Relaxed surfaces of LiZnPS4 (I-4)

Miller indices refer to the conventional cell with roughly a = 5.7 Å, c = 8.9 Å. A slab's termination, or an adsorbate's site, needn't be the most stable one. Unless it was free, the lattice is the bulk crystal's, which may come from another functional.

A (100) slab (4 Li, 4 P, 16 S and 4 Zn atoms), relaxed in r2SCAN+rVV10:
28
Lattice="5.7239 0 0 0 8.9213 0 0 0 25.2243" pbc="T T F"
S 4.661 5.492 6.991
S 1.213 7.818 7.059
P 5.693 6.657 8.195
Li 2.947 4.632 8.367
Zn 2.557 8.39 8.759
S 4.532 7.766 9.542
S 1.253 5.765 9.596
S 1.63 1.26 9.88
S 4.165 3.273 9.952
Zn 0.036 4.519 11.125
Li 0 0.083 11.205
P 2.873 2.261 11.19
S 1.584 3.315 12.384
S 4.059 1.218 12.485
S 4.527 5.679 12.739
S 1.278 7.776 12.84
Li 2.861 4.544 14.02
P 5.713 6.722 14.034
Zn 2.826 0.059 14.1
S 1.232 5.721 15.345
S 4.421 7.734 15.272
S 1.609 1.305 15.628
S 4.054 3.306 15.682
Zn 0.305 3.929 16.465
Li 5.639 0.171 16.857
P 2.893 2.196 17.029
S 3.924 1.032 18.233
S 1.649 3.357 18.165

A (100) slab (6 Li, 6 P, 24 S and 6 Zn atoms), relaxed in r2SCAN+rVV10 with the first 18 atoms held:
42
Lattice="5.7239 0 0 0 8.9213 0 0 0 30.9482" pbc="T T F"
S 1.573 3.257 12.401
S 4.082 1.204 12.47
S 4.504 5.664 12.754
S 1.289 7.718 12.823
Zn 2.862 0 14.043
Li 2.862 4.461 14.043
P 0 6.691 14.043
S 1.22 5.664 15.332
S 4.435 7.718 15.263
S 1.642 1.204 15.616
S 4.151 3.257 15.685
Li 0 0 16.905
P 2.862 2.23 16.905
Zn 0 4.461 16.905
S 1.573 3.257 18.125
S 4.082 1.204 18.194
S 4.504 5.664 18.478
S 1.289 7.718 18.547
S 4.655 5.453 7
S 1.205 7.778 7.072
P 5.686 6.615 8.208
Li 2.937 4.602 8.371
Zn 2.558 8.346 8.765
S 1.247 5.723 9.608
S 4.527 7.72 9.557
S 1.636 1.23 9.871
S 4.156 3.265 9.96
Li 0.014 0.047 11.198
P 2.87 2.236 11.186
Zn 0.027 4.497 11.159
Zn 2.835 0.036 19.789
Li 2.848 4.508 19.751
P 5.715 6.697 19.762
S 4.429 7.725 20.988
S 1.226 5.691 21.077
S 1.615 1.262 21.34
S 4.059 3.259 21.391
Zn 0.304 3.885 22.183
Li 5.649 0.141 22.577
P 2.9 2.154 22.74
S 3.931 0.993 23.948
S 1.657 3.317 23.876
